Relaxed crystal structures

Y3ZrRh4 (P4/mmm), relaxed in r2SCAN:
{"group": "P4/mmm", "cell": {"a": 3.353, "c": 13.815}, "sites": [["Y", "1a", 0, 0, 0], ["Y", "2g", 0, 0, 0.2524], ["Zr", "1b", 0, 0, 0.5], ["Rh", "2h", 0.5, 0.5, 0.1281], ["Rh", "2h", 0.5, 0.5, 0.3904]]}

LiY3Ga2 (P-3m1), relaxed in r2SCAN:
{"group": "P-3m1", "cell": {"a": 5.074, "c": 12.514}, "sites": [["Li", "2d", "1/3", "2/3", 0.1747], ["Y", "2c", 0, 0, 0.2575], ["Y", "2d", "1/3", "2/3", 0.4228], ["Y", "2d", "1/3", "2/3", 0.9184], ["Ga", "1a", 0, 0, 0], ["Ga", "1b", 0, 0, 0.5], ["Ga", "2d", "1/3", "2/3", 0.6817]]}

LiY3Ga2 (P4/mmm), relaxed in r2SCAN:
{"group": "P4/mmm", "cell": {"a": 3.577, "c": 11.122}, "sites": [["Li", "1a", 0, 0, 0], ["Y", "2h", 0.5, 0.5, 0.184], ["Y", "1d", 0.5, 0.5, 0.5], ["Ga", "2g", 0, 0, 0.3343]]}

Y4NiRh3 (Pmmm), relaxed in r2SCAN:
{"group": "Pmmm", "cell": {"a": 3.383, "b": 4.833, "c": 9.667}, "sites": [["Y", "1a", 0, 0, 0], ["Y", "1c", 0, 0, 0.5], ["Y", "2r", 0, 0.5, 0.2478], ["Ni", "1f", 0.5, 0.5, 0], ["Rh", "1h", 0.5, 0.5, 0.5], ["Rh", "2s", 0.5, 0, 0.2498]]}

Y4NiRh3 (Pm), relaxed in r2SCAN:
{"group": "Pm", "cell": {"a": 7.662, "b": 4.101, "c": 5.653, "beta": 109.77}, "sites": [["Y", "1a", 0.069, 0, 0.276], ["Y", "1a", 0.5726, 0, 0.2726], ["Y", "1b", 0.9259, 0.5, 0.7083], ["Y", "1b", 0.4297, 0.5, 0.7039], ["Ni", "1a", 0.215, 0, 0.8463], ["Rh", "1a", 0.7027, 0, 0.8173], ["Rh", "1b", 0.798, 0.5, 0.1664], ["Rh", "1b", 0.282, 0.5, 0.1325]]}
